Relaxed crystal structures

CuMgCrTe3 (Pmmm), relaxed in r2SCAN+rVV10:
{"group": "Pmmm", "cell": {"a": 3.93, "b": 4.11, "c": 9.594}, "sites": [["Cu", "1a", 0, 0, 0], ["Mg", "1d", 0.5, 0, 0.5], ["Cr", "1f", 0.5, 0.5, 0], ["Te", "1g", 0, 0.5, 0.5], ["Te", "2s", 0.5, 0, 0.1841]]}

CuMgCrTe3 (P63mc), relaxed in r2SCAN+rVV10:
{"group": "P6_3mc", "cell": {"a": 4.112, "c": 19.912}, "sites": [["Cr", "2a", 0, 0, 0], ["Mg", "2a", 0, 0, 0.171], ["Cu", "2b", "1/3", "2/3", 0.8045], ["Te", "2b", "1/3", "2/3", 0.9304], ["Te", "2b", "1/3", "2/3", 0.5778], ["Te", "2b", "1/3", "2/3", 0.2533]]}

CuMgCrTe3 (C2/m), relaxed in r2SCAN+rVV10:
{"group": "C2/m", "cell": {"a": 21.046, "b": 4.081, "c": 6.781, "beta": 89.7}, "sites": [["Mg", "2a", 0, 0, 0], ["Mg", "2c", 0, 0, 0.5], ["Cr", "4i", 0.663, 0, 0.0025], ["Cu", "4i", 0.2255, 0, 0.5847], ["Te", "4i", 0.5582, 0, 0.2533], ["Te", "4i", 0.2242, 0, 0.2104], ["Te", "4i", 0.8823, 0, 0.2339]]}

CuMgCrTe3 (P63mc), relaxed in r2SCAN+rVV10:
{"group": "P6_3mc", "cell": {"a": 4.218, "c": 20.719}, "sites": [["Cr", "2a", 0, 0, 0], ["Mg", "2b", "1/3", "2/3", 0.7016], ["Cu", "2b", "1/3", "2/3", 0.3784], ["Te", "2b", "1/3", "2/3", 0.9251], ["Te", "2b", "1/3", "2/3", 0.5661], ["Te", "2b", "1/3", "2/3", 0.2568]]}

CuMgCrTe3 (P-31m), relaxed in r2SCAN+rVV10:
{"group": "P-31m", "cell": {"a": 7.115, "c": 6.73}, "sites": [["Cr", "2c", "1/3", "2/3", 0], ["Mg", "2d", "1/3", "2/3", 0.5], ["Cu", "2e", 0, 0, 0.2042], ["Te", "6k", 0.3482, 0, 0.2305]]}

CuMgCrTe3 (R3m), relaxed in r2SCAN+rVV10:
{"group": "R3m", "cell": {"a": 4.086, "c": 30.312}, "sites": [["Te", "3a", 0, 0, 0], ["Cr", "3a", 0, 0, 0.3793], ["Te", "3a", 0, 0, 0.7656], ["Mg", "3a", 0, 0, 0.1603], ["Te", "3a", 0, 0, 0.5498], ["Cu", "3a", 0, 0, 0.9173]]}

CuMgCrTe3 (C2/m), relaxed in r2SCAN+rVV10:
{"group": "C2/m", "cell": {"a": 21.295, "b": 4.076, "c": 6.689, "beta": 88.32}, "sites": [["Cr", "2a", 0, 0, 0], ["Cr", "2c", 0, 0, 0.5], ["Mg", "4i", 0.6587, 0, -0.0301], ["Cu", "4i", 0.2259, 0, 0.606], ["Te", "4i", 0.5507, 0, 0.2472], ["Te", "4i", 0.2198, 0, 0.2294], ["Te", "4i", 0.8955, 0, 0.2663]]}

CuMgCrTe3 (P-6c2), relaxed in r2SCAN+rVV10:
{"group": "P-6c2", "cell": {"a": 7.157, "c": 6.611}, "sites": [["Cr", "2e", "2/3", "1/3", 0], ["Mg", "2c", "1/3", "2/3", 0], ["Cu", "2b", 0, 0, 0.25], ["Te", "6k", 0.3564, 0.0195, 0.25]]}

CuMgCrTe3 (P3m1), relaxed in r2SCAN+rVV10:
{"group": "P3m1", "cell": {"a": 8.167, "c": 29.845}, "sites": [["Te", "1c", "2/3", "1/3", 0], ["Te", "3d", 0.1675, 0.8325, 0.0004], ["Cr", "3d", 0.4998, 0.5002, 0.0517], ["Te", "1b", "1/3", "2/3", 0.0989], ["Te", "3d", 0.8231, 0.1769, 0.1022], ["Cu", "1a", 0, 0, 0.1263], ["Cr", "1c", "2/3", "1/3", 0.1567], ["Cu", "1b", "1/3", "2/3", 0.1849], ["Te", "1a", 0, 0, 0.212], ["Te", "3d", 0.5083, 0.4917, 0.21], ["Cr", "3d", 0.8346, 0.1654, 0.2603], ["Te", "1c", "2/3", "1/3", 0.3065], ["Te", "3d", 0.1572, 0.8428, 0.3119], ["Cu", "1b", "1/3", "2/3", 0.3356], ["Cr", "1a", 0, 0, 0.3653], ["Cu", "1c", "2/3", "1/3", 0.3896], ["Te", "1b", "1/3", "2/3", 0.4218], ["Te", "3d", 0.8373, 0.1627, 0.4216], ["Cr", "1a", 0, 0, 0.4759], ["Cr", "3d", 0.4964, 0.5036, 0.4697], ["Te", "1c", "2/3", "1/3", 0.522], ["Te", "3d", 0.168, 0.832, 0.5259], ["Mg", "1a", 0, 0, 0.5849], ["Mg", "3d", 0.5013, 0.4987, 0.584], ["Te", "1b", "1/3", "2/3", 0.6409], ["Te", "3d", 0.8332, 0.1668, 0.6404], ["Cu", "1c", "2/3", "1/3", 0.683], ["Cu", "3d", 0.1672, 0.8328, 0.6834], ["Cu", "1b", "1/3", "2/3", 0.7272], ["Cu", "3d", 0.8347, 0.1653, 0.7263], ["Te", "1c", "2/3", "1/3", 0.768], ["Te", "3d", 0.1659, 0.8341, 0.7687], ["Mg", "1a", 0, 0, 0.8291], ["Mg", "3d", 0.5032, 0.4968, 0.8266], ["Te", "1b", "1/3", "2/3", 0.8786], ["Te", "3d", 0.8333, 0.1667, 0.8854], ["Mg", "1a", 0, 0, 0.9477], ["Mg", "3d", 0.4901, 0.5099, 0.9417]]}

CuMgCrTe3 (R3m), relaxed in r2SCAN+rVV10:
{"group": "R3m", "cell": {"a": 4.109, "c": 29.922}, "sites": [["Te", "3a", 0, 0, 0], ["Cr", "3a", 0, 0, 0.38], ["Te", "3a", 0, 0, 0.7649], ["Mg", "3a", 0, 0, 0.4939], ["Te", "3a", 0, 0, 0.2152], ["Cu", "3a", 0, 0, 0.9163]]}

CuMgCrTe3 (P21/m), relaxed in r2SCAN+rVV10:
{"group": "P2_1/m", "cell": {"a": 7.134, "b": 4.092, "c": 39.78, "beta": 93.7}, "sites": [["Cu", "2e", 0.0035, 0.25, 0.2287], ["Cu", "2e", 0.2863, 0.25, 0.0653], ["Cu", "2e", 0.5712, 0.25, 0.9019], ["Cu", "2e", 0.8582, 0.25, 0.7381], ["Mg", "2e", 0.0477, 0.25, 0.3671], ["Mg", "2e", 0.0615, 0.25, 0.4554], ["Mg", "2e", 0.4274, 0.25, 0.5426], ["Mg", "2e", 0.4727, 0.25, 0.6288], ["Cr", "2e", 0.2095, 0.25, 0.8732], ["Cr", "2e", 0.4899, 0.25, 0.7098], ["Cr", "2e", 0.6391, 0.25, 0.2001], ["Cr", "2e", 0.9247, 0.25, 0.0366], ["Te", "2e", 0.1149, 0.25, 0.5894], ["Te", "2e", 0.2114, 0.25, 0.7559], ["Te", "2e", 0.2384, 0.25, 0.9998], ["Te", "2e", 0.3577, 0.25, 0.246], ["Te", "2e", 0.3849, 0.25, 0.415], ["Te", "2e", 0.5231, 0.25, 0.8363], ["Te", "2e", 0.6406, 0.25, 0.0822], ["Te", "2e", 0.6873, 0.25, 0.326], ["Te", "2e", 0.7538, 0.25, 0.5001], ["Te", "2e", 0.8103, 0.25, 0.6734], ["Te", "2e", 0.9253, 0.25, 0.9188], ["Te", "2e", 0.9527, 0.25, 0.1632]]}
